Relaxed surfaces of InAsSe3 (P21/m)

Miller indices refer to the conventional cell with roughly a = 6.6 Å, b = 3.9 Å, c = 9.6 Å, beta = 90.6°. A slab's termination, or an adsorbate's site, needn't be the most stable one. Unless it was free, the lattice is the bulk crystal's, which may come from another functional.

A (001) slab (4 As, 4 In and 12 Se atoms), relaxed in r2SCAN+rVV10:
20
Lattice="3.8598 0 0 0 6.6304 0 0 0 30.4942" pbc="T T F"
Se 0.965 2.943 7.16
Se 2.895 6.143 7.202
As 2.895 4.029 8.453
In 0.965 0.643 8.78
Se 2.895 1.689 10.445
Se 0.965 5.045 10.45
In 2.895 6.092 12.117
As 0.965 2.708 12.427
Se 0.965 0.597 13.696
Se 2.895 3.789 13.727
Se 0.965 2.842 16.767
Se 2.895 6.034 16.798
As 2.895 3.923 18.067
In 0.965 0.538 18.378
Se 2.895 1.585 20.044
Se 0.965 4.942 20.049
In 2.895 5.988 21.714
As 0.965 2.601 22.041
Se 0.965 0.487 23.293
Se 2.895 3.687 23.334
